Relaxed structures from a DFT study of Mo at the Σ5 (310)[001] symmetric tilt grain boundary in fcc Ir

They can include metastable forms and reference structures, such as a clean host or a free molecule. Learned potentials proposed many of the starting structures, and made any amorphous part.

A periodic cell (Ir175Mo), relaxed in r2SCAN with the first 24 atoms held:
176
Lattice="7.69 6.0794 0 -7.69 6.0794 0 0 0 27.5599" pbc="T T T"
Ir -0.961 2.527 0.591
Ir 2.884 2.526 0.591
Ir -0.961 8.606 0.591
Ir 2.884 8.606 0.591
Ir -6.729 6.672 1.089
Ir -2.884 6.672 1.089
Ir 0.961 6.672 1.089
Ir 4.806 6.672 1.089
Ir -4.806 4.866 1.811
Ir -0.961 4.866 1.811
Ir 2.884 4.866 1.811
Ir -0.961 10.945 1.811
Ir -0.961 1.826 25.749
Ir -4.806 7.905 25.749
Ir -0.961 7.905 25.749
Ir 2.884 7.905 25.749
Ir -2.884 3.633 26.471
Ir 0.961 3.632 26.471
Ir -2.884 9.712 26.471
Ir 0.961 9.712 26.471
Ir -4.806 5.566 26.968
Ir -0.961 5.566 26.968
Ir 2.884 5.566 26.968
Ir 6.729 5.566 26.968
Ir -2.883 3.017 2.315
Ir 0.961 3.017 2.315
Ir -2.883 9.097 2.315
Ir 0.962 9.097 2.315
Ir -0.961 1.223 2.918
Ir -4.806 7.302 2.913
Ir -0.961 7.3 2.914
Ir 2.883 7.302 2.913
Ir -6.731 5.449 3.539
Ir -2.886 5.449 3.54
Ir 0.96 5.449 3.54
Ir 4.805 5.449 3.538
Ir -0.963 3.637 4.187
Ir 2.883 3.638 4.184
Ir -0.963 9.715 4.189
Ir 2.88 9.717 4.183
Ir 0.966 1.825 4.759
Ir -2.885 7.905 4.759
Ir 0.961 7.904 4.758
Ir 4.799 7.905 4.759
Ir 6.727 6.083 5.341
Ir -4.809 6.068 5.361
Ir -0.962 6.075 5.36
Ir 2.885 6.068 5.36
Ir -2.886 4.256 5.976
Ir 0.96 4.256 5.977
Ir 4.807 4.256 5.981
Ir 0.957 10.336 5.982
Ir -0.963 2.41 6.605
Ir 2.873 2.413 6.591
Ir -0.962 8.497 6.606
Ir 2.893 8.492 6.591
Ir -6.732 6.694 7.179
Ir -2.885 6.699 7.178
Ir 0.958 6.7 7.178
Ir 4.805 6.693 7.18
Ir -0.963 4.841 7.796
Ir -4.812 4.861 7.806
Ir 2.886 4.861 7.806
Ir -0.963 10.921 7.809
Ir -2.89 3.039 8.422
Ir 0.961 3.038 8.422
Ir -2.88 9.123 8.427
Ir 0.951 9.123 8.427
Ir -0.964 1.207 9.024
Ir -4.792 7.302 9.022
Ir -0.964 7.304 9.029
Ir 2.865 7.301 9.022
Ir -6.751 5.463 9.594
Ir -2.888 5.483 9.593
Ir 0.962 5.482 9.593
Ir 4.826 5.463 9.594
Ir -0.963 3.663 10.242
Ir 2.882 3.665 10.236
Ir 2.881 9.745 10.236
Mo -0.964 9.741 10.317
Ir 0.955 1.811 10.868
Ir -2.873 7.908 10.861
Ir 0.944 7.907 10.86
Ir 4.805 7.89 10.868
Ir 6.725 6.095 11.449
Ir -4.828 6.091 11.469
Ir -0.966 6.098 11.467
Ir 2.897 6.091 11.469
Ir -2.894 4.253 11.963
Ir 0.961 4.253 11.963
Ir 4.785 4.255 11.976
Ir 0.974 10.334 11.976
Ir 2.878 2.433 12.687
Ir -0.965 2.495 12.717
Ir -0.965 8.514 12.7
Ir 2.883 8.512 12.687
Ir -6.738 6.598 13.191
Ir -2.896 6.584 13.186
Ir 0.967 6.585 13.186
Ir 4.81 6.597 13.191
Ir -2.887 3.552 14.372
Ir 0.962 3.551 14.371
Ir -2.885 9.623 14.378
Ir 0.96 9.624 14.379
Ir -4.812 5.477 14.867
Ir -0.964 5.483 14.865
Ir 2.884 5.476 14.867
Ir 6.726 5.481 14.874
Ir 0.955 1.21 15.593
Ir -2.888 7.286 15.589
Ir 0.958 7.286 15.589
Ir 4.805 7.29 15.592
Ir -0.964 3.058 16.094
Ir 2.879 3.057 16.096
Ir -0.964 9.137 16.097
Ir 2.881 9.137 16.096
Ir -2.888 4.852 16.693
Ir 0.959 4.852 16.693
Ir 4.803 4.853 16.695
Ir 0.958 10.932 16.695
Ir -4.809 6.705 17.32
Ir -0.964 6.703 17.319
Ir 2.882 6.705 17.319
Ir 6.726 6.705 17.322
Ir -2.884 2.437 17.969
Ir 0.96 2.438 17.969
Ir -2.884 8.516 17.968
Ir 0.961 8.516 17.968
Ir -4.808 4.25 18.536
Ir 2.881 4.25 18.536
Ir -0.964 4.25 18.535
Ir -0.964 10.33 18.537
Ir -6.731 6.081 19.14
Ir -2.886 6.081 19.138
Ir 0.958 6.081 19.138
Ir 4.803 6.081 19.14
Ir -0.962 1.817 19.759
Ir -4.807 7.896 19.758
Ir -0.962 7.896 19.757
Ir 2.883 7.896 19.758
Ir -2.885 3.659 20.385
Ir 0.959 3.659 20.385
Ir -2.885 9.738 20.384
Ir 0.959 9.739 20.384
Ir -4.807 5.454 20.956
Ir -0.962 5.455 20.955
Ir 2.883 5.454 20.956
Ir 6.728 5.455 20.957
Ir 0.959 1.217 21.582
Ir -2.885 7.296 21.582
Ir 0.959 7.296 21.582
Ir 4.805 7.296 21.583
Ir -0.961 3.032 22.202
Ir 2.884 3.032 22.201
Ir -0.961 9.112 22.201
Ir 2.884 9.112 22.201
Ir -2.884 4.863 22.805
Ir 0.961 4.863 22.805
Ir 4.806 4.863 22.805
Ir 0.961 10.943 22.805
Ir -4.808 6.676 23.373
Ir -0.963 6.676 23.373
Ir 2.882 6.676 23.372
Ir 6.727 6.676 23.372
Ir -2.884 2.408 24.02
Ir 0.961 2.409 24.02
Ir -2.884 8.488 24.02
Ir 0.961 8.488 24.02
Ir -4.806 4.261 24.645
Ir -0.961 4.261 24.645
Ir 2.885 4.261 24.645
Ir -0.96 10.341 24.646
Ir -6.728 6.056 25.245
Ir -2.883 6.056 25.245
Ir 0.962 6.056 25.245
Ir 4.807 6.056 25.245

A periodic cell (Ir175Mo), relaxed in r2SCAN with the first 24 atoms held:
176
Lattice="7.69 6.0794 0 -7.69 6.0794 0 0 0 27.5599" pbc="T T T"
Ir -0.961 2.527 0.591
Ir 2.884 2.526 0.591
Ir -0.961 8.606 0.591
Ir 2.884 8.606 0.591
Ir -6.729 6.672 1.089
Ir -2.884 6.672 1.089
Ir 0.961 6.672 1.089
Ir 4.806 6.672 1.089
Ir -4.806 4.866 1.811
Ir -0.961 4.866 1.811
Ir 2.884 4.866 1.811
Ir -0.961 10.945 1.811
Ir -0.961 1.826 25.749
Ir -4.806 7.905 25.749
Ir -0.961 7.905 25.749
Ir 2.884 7.905 25.749
Ir -2.884 3.633 26.471
Ir 0.961 3.632 26.471
Ir -2.884 9.712 26.471
Ir 0.961 9.712 26.471
Ir -4.806 5.566 26.968
Ir -0.961 5.566 26.968
Ir 2.884 5.566 26.968
Ir 6.729 5.566 26.968
Ir -2.883 3.021 2.316
Ir 0.962 3.02 2.316
Ir -2.885 9.099 2.312
Ir 0.964 9.098 2.312
Ir -0.962 1.228 2.914
Ir -4.806 7.306 2.912
Ir -0.961 7.306 2.914
Ir 2.884 7.305 2.912
Ir -6.73 5.455 3.538
Ir -2.885 5.454 3.541
Ir 0.959 5.454 3.541
Ir 4.804 5.455 3.538
Ir -0.963 3.642 4.188
Ir 2.881 3.642 4.188
Ir -0.964 9.724 4.186
Ir 2.881 9.721 4.188
Ir 0.962 1.831 4.756
Ir -2.884 7.91 4.757
Ir 0.959 7.91 4.757
Ir 4.803 7.91 4.756
Ir -4.803 6.082 5.356
Ir -0.962 6.079 5.362
Ir 2.878 6.081 5.356
Ir 6.728 6.081 5.357
Ir -2.884 4.265 5.981
Ir 0.959 4.266 5.981
Ir 4.8 4.267 5.979
Ir 0.963 10.346 5.979
Ir -0.962 2.424 6.606
Ir 2.886 2.421 6.607
Ir -0.963 8.517 6.581
Ir 2.878 8.501 6.607
Ir -6.729 6.708 7.173
Ir -2.877 6.711 7.186
Ir 0.95 6.711 7.186
Ir 4.801 6.707 7.172
Ir -4.814 4.866 7.793
Ir -0.963 4.865 7.808
Ir 2.888 4.866 7.794
Ir -0.963 10.945 7.803
Ir -2.887 3.053 8.42
Ir 0.958 3.053 8.42
Ir -2.881 9.129 8.423
Ir 0.953 9.129 8.423
Ir -0.964 1.204 9.014
Ir -4.807 7.304 9.027
Ir 2.879 7.305 9.027
Ir -0.963 7.278 9.073
Ir -6.726 5.486 9.592
Ir -2.872 5.492 9.604
Ir 0.946 5.492 9.604
Ir 4.8 5.486 9.592
Ir -0.964 3.675 10.243
Ir 2.867 3.691 10.234
Ir -0.964 9.758 10.244
Ir 2.896 9.77 10.234
Ir 0.958 1.832 10.861
Ir -2.871 7.894 10.871
Ir 0.941 7.894 10.872
Ir 4.803 7.911 10.862
Ir -4.81 6.112 11.467
Ir 2.878 6.112 11.466
Ir 6.724 6.114 11.463
Mo -0.965 6.132 11.562
Ir -2.882 4.274 11.973
Ir 0.95 4.273 11.973
Ir 4.792 4.267 11.968
Ir 0.966 10.346 11.968
Ir 2.888 2.449 12.684
Ir -0.965 2.467 12.679
Ir 2.872 8.529 12.686
Ir -0.965 8.572 12.697
Ir -6.73 6.605 13.188
Ir -2.924 6.63 13.191
Ir 0.994 6.63 13.191
Ir 4.801 6.605 13.188
Ir -2.89 3.53 14.369
Ir 0.966 3.529 14.369
Ir -2.894 9.614 14.372
Ir 0.969 9.614 14.371
Ir -0.964 5.467 14.806
Ir -4.809 5.457 14.871
Ir 2.882 5.457 14.871
Ir 6.726 5.464 14.858
Ir 0.958 1.192 15.594
Ir -2.884 7.273 15.602
Ir 0.954 7.273 15.602
Ir 4.801 7.272 15.594
Ir -0.964 3.043 16.092
Ir 2.879 3.038 16.1
Ir -0.964 9.122 16.093
Ir 2.882 9.117 16.1
Ir -2.879 4.838 16.685
Ir 0.95 4.838 16.685
Ir 4.804 4.837 16.694
Ir 0.957 10.916 16.693
Ir -4.808 6.689 17.321
Ir -0.964 6.692 17.322
Ir 2.881 6.69 17.321
Ir 6.726 6.693 17.319
Ir -2.883 2.425 17.967
Ir 0.959 2.425 17.967
Ir -2.884 8.505 17.971
Ir 0.96 8.505 17.971
Ir -4.807 4.238 18.534
Ir -0.963 4.238 18.532
Ir 2.88 4.239 18.534
Ir -0.963 10.318 18.534
Ir -6.731 6.069 19.139
Ir -2.887 6.069 19.138
Ir 0.959 6.069 19.138
Ir 4.803 6.069 19.139
Ir -0.962 1.806 19.757
Ir -4.808 7.886 19.758
Ir -0.962 7.884 19.758
Ir 2.884 7.885 19.758
Ir -2.886 3.649 20.384
Ir 0.96 3.649 20.384
Ir -2.887 9.73 20.383
Ir 0.961 9.73 20.383
Ir -4.807 5.445 20.956
Ir -0.962 5.445 20.955
Ir 2.883 5.445 20.956
Ir 6.728 5.445 20.956
Ir 0.959 1.209 21.582
Ir -2.886 7.288 21.582
Ir 0.96 7.288 21.582
Ir 4.805 7.288 21.582
Ir -0.961 3.025 22.201
Ir 2.884 3.025 22.201
Ir -0.961 9.104 22.198
Ir 2.884 9.105 22.201
Ir -2.884 4.857 22.804
Ir 0.961 4.857 22.804
Ir 4.806 4.857 22.804
Ir 0.961 10.936 22.804
Ir -4.808 6.671 23.373
Ir -0.963 6.67 23.372
Ir 2.882 6.671 23.372
Ir 6.727 6.67 23.373
Ir -2.884 2.404 24.02
Ir 0.961 2.404 24.02
Ir -2.884 8.484 24.019
Ir 0.961 8.483 24.019
Ir -4.806 4.258 24.645
Ir -0.96 4.258 24.645
Ir 2.885 4.258 24.645
Ir -0.96 10.337 24.645
Ir -6.728 6.054 25.244
Ir -2.883 6.053 25.244
Ir 0.962 6.053 25.244
Ir 4.807 6.053 25.244

A periodic cell (Ir175Mo), relaxed in r2SCAN with the first 24 atoms held:
176
Lattice="7.69 6.0794 0 -7.69 6.0794 0 0 0 27.5599" pbc="T T T"
Ir -0.961 2.527 0.591
Ir 2.884 2.526 0.591
Ir -0.961 8.606 0.591
Ir 2.884 8.606 0.591
Ir -6.729 6.672 1.089
Ir -2.884 6.672 1.089
Ir 0.961 6.672 1.089
Ir 4.806 6.672 1.089
Ir -4.806 4.866 1.811
Ir -0.961 4.866 1.811
Ir 2.884 4.866 1.811
Ir -0.961 10.945 1.811
Ir -0.961 1.826 25.749
Ir -4.806 7.905 25.749
Ir -0.961 7.905 25.749
Ir 2.884 7.905 25.749
Ir -2.884 3.633 26.471
Ir 0.961 3.632 26.471
Ir -2.884 9.712 26.471
Ir 0.961 9.712 26.471
Ir -4.806 5.566 26.968
Ir -0.961 5.566 26.968
Ir 2.884 5.566 26.968
Ir 6.729 5.566 26.968
Ir -2.883 3.017 2.314
Ir 0.962 3.016 2.312
Ir -2.883 9.096 2.315
Ir 0.962 9.095 2.313
Ir -0.962 1.221 2.912
Ir -4.806 7.3 2.914
Ir -0.961 7.3 2.914
Ir 2.884 7.301 2.912
Ir -6.73 5.445 3.54
Ir -2.885 5.444 3.54
Ir 0.959 5.445 3.54
Ir 4.804 5.449 3.543
Ir -0.963 3.633 4.186
Ir 2.882 3.632 4.185
Ir -0.964 9.712 4.186
Ir 2.881 9.712 4.186
Ir 0.962 1.82 4.753
Ir -2.885 7.898 4.757
Ir 0.958 7.9 4.753
Ir 4.805 7.9 4.754
Ir -4.808 6.068 5.36
Ir -0.961 6.068 5.36
Ir 2.881 6.067 5.357
Ir 6.729 6.067 5.358
Ir 0.961 4.246 5.978
Ir -2.885 4.252 5.979
Ir 4.804 4.258 5.965
Ir 0.958 10.325 5.978
Ir -0.964 2.409 6.604
Ir 2.882 2.408 6.605
Ir -0.963 8.487 6.605
Ir 2.882 8.489 6.603
Ir -6.745 6.686 7.16
Ir -2.886 6.691 7.176
Ir 0.973 6.687 7.16
Ir 4.804 6.688 7.174
Ir -4.806 4.849 7.803
Ir 2.882 4.846 7.804
Ir -0.965 4.85 7.804
Ir -0.962 10.925 7.804
Ir -2.886 3.018 8.415
Ir 0.961 3.036 8.421
Ir -2.887 9.099 8.427
Ir 0.956 9.115 8.422
Ir -0.96 1.195 9.025
Ir -4.799 7.286 9.034
Ir -0.974 7.285 9.035
Ir 2.877 7.275 9.024
Ir -6.716 5.477 9.587
Ir -2.886 5.487 9.602
Ir 0.945 5.477 9.587
Ir 4.804 5.462 9.589
Ir 2.899 3.639 10.245
Ir -0.958 3.651 10.239
Ir -0.982 9.719 10.245
Ir 2.875 9.73 10.239
Ir 0.958 1.797 10.865
Mo -2.887 7.88 10.9
Ir 0.957 7.877 10.865
Ir 4.803 7.881 10.866
Ir -4.799 6.097 11.453
Ir -0.978 6.097 11.454
Ir 2.882 6.084 11.463
Ir 6.723 6.083 11.462
Ir -2.889 4.238 11.959
Ir 0.98 4.228 11.971
Ir 4.802 4.244 11.957
Ir 0.933 10.307 11.972
Ir -0.959 2.438 12.691
Ir 2.887 2.404 12.679
Ir -0.971 8.484 12.681
Ir 2.874 8.517 12.69
Ir -6.734 6.568 13.185
Ir -2.887 6.554 13.197
Ir 0.96 6.567 13.185
Ir 4.803 6.595 13.196
Ir -2.884 3.563 14.369
Ir 0.944 3.572 14.376
Ir -2.885 9.64 14.364
Ir 0.977 9.652 14.377
Ir -4.808 5.496 14.877
Ir -0.964 5.496 14.876
Ir 2.881 5.493 14.872
Ir 6.725 5.493 14.872
Ir 0.957 1.224 15.585
Ir -2.887 7.303 15.592
Ir 0.959 7.304 15.585
Ir 4.803 7.304 15.593
Ir -0.969 3.072 16.1
Ir 2.877 3.071 16.087
Ir -0.96 9.151 16.087
Ir 2.886 9.152 16.1
Ir -2.887 4.865 16.697
Ir 0.96 4.869 16.7
Ir 4.803 4.863 16.694
Ir 0.956 10.948 16.701
Ir -4.809 6.719 17.319
Ir -0.963 6.719 17.319
Ir 2.881 6.717 17.32
Ir 6.726 6.718 17.32
Ir 0.961 2.449 17.966
Ir -2.884 2.45 17.97
Ir -2.884 8.533 17.968
Ir 0.961 8.528 17.966
Ir -4.809 4.262 18.538
Ir -0.963 4.262 18.538
Ir 2.881 4.261 18.535
Ir -0.963 10.34 18.535
Ir -6.731 6.092 19.14
Ir -2.886 6.093 19.139
Ir 0.958 6.092 19.14
Ir 4.804 6.091 19.138
Ir -0.962 1.827 19.758
Ir -4.807 7.907 19.758
Ir -0.962 7.907 19.757
Ir 2.882 7.906 19.758
Ir -2.885 3.668 20.386
Ir 0.96 3.668 20.384
Ir -2.885 9.747 20.384
Ir 0.96 9.747 20.384
Ir -4.807 5.463 20.956
Ir -0.962 5.463 20.956
Ir 2.883 5.462 20.955
Ir 6.728 5.462 20.956
Ir 0.961 1.224 21.583
Ir -2.885 7.304 21.583
Ir 0.959 7.304 21.583
Ir 4.805 7.303 21.582
Ir -0.961 3.038 22.201
Ir 2.884 3.038 22.201
Ir -0.961 9.118 22.201
Ir 2.884 9.118 22.201
Ir -2.884 4.869 22.805
Ir 0.961 4.868 22.805
Ir 4.806 4.868 22.804
Ir 0.961 10.948 22.805
Ir -4.808 6.681 23.373
Ir -0.963 6.681 23.373
Ir 2.882 6.68 23.372
Ir 6.727 6.68 23.372
Ir -2.884 2.412 24.02
Ir 0.961 2.412 24.021
Ir -2.884 8.492 24.021
Ir 0.961 8.491 24.021
Ir -4.805 4.264 24.646
Ir -0.96 4.263 24.646
Ir 2.885 4.264 24.646
Ir -0.961 10.343 24.645
Ir -6.728 6.058 25.245
Ir -2.883 6.058 25.245
Ir 0.962 6.058 25.245
Ir 4.807 6.058 25.245

A periodic cell (Ir175Mo), relaxed in r2SCAN with the first 24 atoms held:
176
Lattice="7.69 6.0794 0 -7.69 6.0794 0 0 0 27.5599" pbc="T T T"
Ir -0.961 2.527 0.591
Ir 2.884 2.526 0.591
Ir -0.961 8.606 0.591
Ir 2.884 8.606 0.591
Ir -6.729 6.672 1.089
Ir -2.884 6.672 1.089
Ir 0.961 6.672 1.089
Ir 4.806 6.672 1.089
Ir -4.806 4.866 1.811
Ir -0.961 4.866 1.811
Ir 2.884 4.866 1.811
Ir -0.961 10.945 1.811
Ir -0.961 1.826 25.749
Ir -4.806 7.905 25.749
Ir -0.961 7.905 25.749
Ir 2.884 7.905 25.749
Ir -2.884 3.633 26.471
Ir 0.961 3.632 26.471
Ir -2.884 9.712 26.471
Ir 0.961 9.712 26.471
Ir -4.806 5.566 26.968
Ir -0.961 5.566 26.968
Ir 2.884 5.566 26.968
Ir 6.729 5.566 26.968
Ir -2.882 3.016 2.315
Ir 0.961 3.016 2.315
Ir -2.883 9.096 2.314
Ir 0.962 9.096 2.313
Ir -0.962 1.218 2.921
Ir -4.805 7.302 2.913
Ir -0.961 7.301 2.914
Ir 2.882 7.301 2.913
Ir -6.729 5.448 3.538
Ir -2.886 5.448 3.54
Ir 0.96 5.448 3.54
Ir 4.803 5.448 3.538
Ir -0.964 3.636 4.187
Ir 2.881 3.636 4.184
Ir -0.963 9.716 4.188
Ir 2.881 9.716 4.184
Ir 0.963 1.824 4.754
Ir -2.883 7.902 4.756
Ir 0.959 7.902 4.756
Ir 4.803 7.904 4.755
Ir -4.806 6.071 5.358
Ir -0.962 6.069 5.357
Ir 2.881 6.07 5.358
Ir 6.728 6.072 5.359
Ir -2.887 4.254 5.977
Ir 0.96 4.253 5.978
Ir 4.804 4.253 5.978
Ir 0.959 10.333 5.978
Ir -0.963 2.413 6.602
Ir 2.888 2.414 6.6
Ir -0.963 8.491 6.607
Ir 2.876 8.494 6.599
Ir -6.727 6.696 7.173
Ir -2.884 6.696 7.18
Ir 0.957 6.697 7.179
Ir 4.8 6.696 7.173
Ir -4.81 4.851 7.804
Ir -0.963 4.854 7.805
Ir 2.884 4.852 7.804
Ir -0.963 10.946 7.781
Ir -2.89 3.038 8.415
Ir 0.96 3.038 8.415
Ir -2.882 9.116 8.429
Ir 0.953 9.116 8.43
Ir -0.964 1.197 9.019
Ir -4.819 7.283 9.01
Ir -0.964 7.287 9.027
Ir 2.89 7.284 9.01
Ir -6.74 5.462 9.59
Ir -2.88 5.477 9.596
Ir 0.954 5.477 9.596
Ir 4.813 5.463 9.591
Ir -0.964 3.623 10.222
Ir 2.882 3.66 10.238
Ir 2.88 9.74 10.238
Ir -0.963 9.714 10.297
Ir 0.963 1.801 10.862
Ir -2.865 7.894 10.894
Ir 0.935 7.894 10.894
Ir 4.797 7.88 10.861
Ir -4.803 6.106 11.443
Ir 2.871 6.106 11.443
Ir -0.965 6.112 11.486
Ir 6.724 6.087 11.47
Ir -2.881 4.24 11.956
Ir 0.948 4.24 11.956
Ir 4.797 4.248 11.971
Ir 0.962 10.328 11.972
Ir -0.965 2.436 12.681
Ir 2.88 2.445 12.692
Ir 2.881 8.524 12.692
Mo -0.968 8.478 12.767
Ir -6.724 6.589 13.187
Ir -2.909 6.565 13.189
Ir 0.98 6.565 13.189
Ir 4.794 6.587 13.187
Ir -2.884 3.555 14.367
Ir 0.96 3.554 14.366
Ir -2.916 9.643 14.377
Ir 0.99 9.641 14.377
Ir -4.806 5.491 14.885
Ir -0.964 5.491 14.863
Ir 2.876 5.491 14.885
Ir 6.726 5.472 14.857
Ir 0.957 1.213 15.591
Ir -2.889 7.297 15.589
Ir 0.959 7.296 15.59
Ir 4.803 7.293 15.59
Ir -0.964 3.065 16.092
Ir 2.871 3.062 16.105
Ir -0.965 9.138 16.058
Ir 2.891 9.141 16.105
Ir -2.885 4.859 16.695
Ir 0.955 4.859 16.695
Ir 4.804 4.858 16.697
Ir 0.957 10.938 16.696
Ir -4.807 6.71 17.32
Ir -0.964 6.713 17.319
Ir 2.879 6.709 17.32
Ir 6.726 6.707 17.318
Ir -2.881 2.442 17.969
Ir 0.958 2.442 17.97
Ir -2.882 8.524 17.965
Ir 0.958 8.524 17.965
Ir -4.809 4.255 18.537
Ir -0.963 4.255 18.535
Ir 2.882 4.255 18.537
Ir -0.964 10.334 18.532
Ir -6.732 6.085 19.141
Ir -2.886 6.086 19.138
Ir 0.958 6.087 19.138
Ir 4.804 6.086 19.142
Ir -0.962 1.82 19.757
Ir -4.806 7.901 19.758
Ir -0.962 7.902 19.755
Ir 2.882 7.901 19.758
Ir -2.886 3.663 20.386
Ir 0.96 3.663 20.386
Ir -2.886 9.742 20.384
Ir 0.959 9.742 20.384
Ir -4.807 5.458 20.956
Ir -0.962 5.458 20.955
Ir 2.882 5.458 20.956
Ir 6.728 5.458 20.958
Ir 0.961 1.22 21.582
Ir -2.885 7.299 21.582
Ir 0.959 7.299 21.582
Ir 4.803 7.3 21.582
Ir -0.961 3.035 22.201
Ir 2.884 3.036 22.203
Ir -0.961 9.115 22.201
Ir 2.884 9.115 22.203
Ir -2.884 4.865 22.805
Ir 0.961 4.865 22.805
Ir 4.805 4.866 22.805
Ir 0.961 10.945 22.805
Ir -4.807 6.678 23.373
Ir -0.963 6.678 23.372
Ir 2.881 6.678 23.373
Ir 6.727 6.677 23.371
Ir -2.884 2.41 24.02
Ir 0.961 2.41 24.02
Ir -2.884 8.49 24.02
Ir 0.961 8.489 24.02
Ir -4.805 4.262 24.646
Ir -0.961 4.262 24.645
Ir 2.885 4.262 24.646
Ir -0.96 10.342 24.646
Ir -6.728 6.057 25.245
Ir -2.883 6.057 25.245
Ir 0.962 6.057 25.245
Ir 4.807 6.057 25.245

A periodic cell (Ir175Mo), relaxed in r2SCAN with the first 24 atoms held:
176
Lattice="7.69 6.0794 0 -7.69 6.0794 0 0 0 27.5599" pbc="T T T"
Ir -0.961 2.527 0.591
Ir 2.884 2.526 0.591
Ir -0.961 8.606 0.591
Ir 2.884 8.606 0.591
Ir -6.729 6.672 1.089
Ir -2.884 6.672 1.089
Ir 0.961 6.672 1.089
Ir 4.806 6.672 1.089
Ir -4.806 4.866 1.811
Ir -0.961 4.866 1.811
Ir 2.884 4.866 1.811
Ir -0.961 10.945 1.811
Ir -0.961 1.826 25.749
Ir -4.806 7.905 25.749
Ir -0.961 7.905 25.749
Ir 2.884 7.905 25.749
Ir -2.884 3.633 26.471
Ir 0.961 3.632 26.471
Ir -2.884 9.712 26.471
Ir 0.961 9.712 26.471
Ir -4.806 5.566 26.968
Ir -0.961 5.566 26.968
Ir 2.884 5.566 26.968
Ir 6.729 5.566 26.968
Ir -2.883 3.015 2.319
Ir 0.962 3.02 2.316
Ir -2.883 9.098 2.315
Ir 0.962 9.099 2.315
Ir -0.958 1.223 2.912
Ir -4.807 7.303 2.913
Ir -0.96 7.304 2.913
Ir 2.881 7.302 2.913
Ir -6.731 5.451 3.54
Ir -2.886 5.454 3.538
Ir 0.96 5.452 3.539
Ir 4.805 5.453 3.541
Ir -0.965 3.64 4.185
Ir 2.882 3.64 4.188
Ir -0.963 9.719 4.188
Ir 2.883 9.72 4.185
Ir 0.961 1.827 4.755
Ir -2.884 7.907 4.756
Ir 0.96 7.906 4.756
Ir 4.804 7.91 4.768
Ir -4.808 6.077 5.357
Ir -0.961 6.077 5.357
Ir 2.885 6.074 5.359
Ir 6.726 6.075 5.359
Ir -2.885 4.267 5.975
Ir 0.962 4.262 5.977
Ir 4.804 4.256 5.981
Ir 0.957 10.342 5.976
Ir -0.963 2.421 6.603
Ir 2.882 2.422 6.608
Ir -0.961 8.502 6.608
Ir 2.882 8.501 6.603
Ir -6.733 6.7 7.179
Ir -2.886 6.71 7.176
Ir 0.961 6.701 7.179
Ir 4.804 6.708 7.167
Ir -4.812 4.868 7.801
Ir -0.96 4.868 7.801
Ir 2.883 4.86 7.81
Ir -0.964 10.939 7.81
Ir 0.938 3.043 8.397
Ir -2.887 3.05 8.42
Ir -2.886 9.129 8.428
Ir 0.978 9.123 8.397
Ir -0.962 1.215 9.025
Ir -4.809 7.301 9.024
Ir -0.964 7.3 9.024
Ir 2.878 7.295 9.025
Ir -6.738 5.484 9.597
Ir -2.886 5.472 9.584
Ir 0.968 5.484 9.597
Ir 4.804 5.477 9.604
Ir -0.956 3.67 10.238
Ir 2.874 9.75 10.238
Ir 2.913 3.682 10.286
Ir -0.995 9.761 10.286
Ir 0.984 1.838 10.86
Ir -2.887 7.903 10.869
Ir 0.932 7.917 10.86
Ir 4.802 7.904 10.861
Ir -4.818 6.103 11.461
Ir -0.959 6.103 11.463
Ir 2.894 6.115 11.467
Ir 6.71 6.114 11.468
Ir -2.888 4.256 11.964
Ir 0.964 4.261 11.973
Mo 4.803 4.274 12.019
Ir 0.948 10.34 11.974
Ir 2.893 2.441 12.692
Ir -0.953 2.462 12.68
Ir -0.978 8.519 12.691
Ir 2.869 8.542 12.68
Ir -6.744 6.595 13.19
Ir -2.888 6.589 13.185
Ir 0.97 6.595 13.19
Ir 4.803 6.639 13.188
Ir -2.885 3.544 14.369
Ir 0.956 3.535 14.371
Ir -2.886 9.616 14.391
Ir 0.964 9.615 14.372
Ir 2.887 5.466 14.849
Ir 6.719 5.466 14.848
Ir -4.81 5.47 14.866
Ir -0.963 5.47 14.865
Ir 0.955 1.199 15.592
Ir -2.888 7.271 15.592
Ir 0.96 7.278 15.592
Ir 4.802 7.282 15.6
Ir 2.875 3.044 16.097
Ir -0.965 3.051 16.096
Ir -0.959 9.123 16.097
Ir 2.881 9.13 16.096
Ir -2.887 4.839 16.698
Ir 0.963 4.846 16.69
Ir 4.803 4.849 16.694
Ir 0.953 10.926 16.69
Ir -4.809 6.696 17.32
Ir -0.964 6.696 17.32
Ir 2.881 6.697 17.32
Ir 6.726 6.697 17.319
Ir -2.884 2.432 17.97
Ir 0.958 2.429 17.969
Ir -2.884 8.51 17.965
Ir 0.963 8.509 17.969
Ir -4.81 4.245 18.535
Ir -0.962 4.244 18.535
Ir 2.881 4.243 18.534
Ir -0.964 10.323 18.534
Ir -6.731 6.074 19.139
Ir -2.887 6.076 19.139
Ir 0.958 6.074 19.139
Ir 4.803 6.076 19.141
Ir -0.962 1.81 19.758
Ir -4.807 7.892 19.757
Ir -0.962 7.891 19.757
Ir 2.883 7.89 19.758
Ir -2.886 3.655 20.385
Ir 0.959 3.654 20.385
Ir -2.885 9.733 20.384
Ir 0.96 9.734 20.385
Ir 2.883 5.449 20.956
Ir 6.728 5.449 20.956
Ir -4.807 5.45 20.956
Ir -0.962 5.45 20.956
Ir 0.96 1.213 21.582
Ir -2.886 7.292 21.582
Ir 0.959 7.292 21.582
Ir 4.805 7.292 21.582
Ir -0.961 3.028 22.2
Ir 2.884 3.029 22.201
Ir -0.961 9.108 22.201
Ir 2.884 9.108 22.201
Ir -2.884 4.86 22.805
Ir 0.961 4.86 22.804
Ir 4.806 4.86 22.804
Ir 0.961 10.94 22.805
Ir -4.808 6.673 23.373
Ir -0.963 6.673 23.372
Ir 2.881 6.673 23.373
Ir 6.727 6.673 23.373
Ir -2.884 2.406 24.019
Ir 0.961 2.406 24.02
Ir -2.884 8.486 24.02
Ir 0.961 8.486 24.02
Ir -4.805 4.26 24.645
Ir -0.961 4.259 24.645
Ir 2.885 4.26 24.646
Ir -0.96 10.339 24.645
Ir -6.728 6.055 25.245
Ir -2.883 6.055 25.245
Ir 0.962 6.055 25.244
Ir 4.807 6.055 25.244
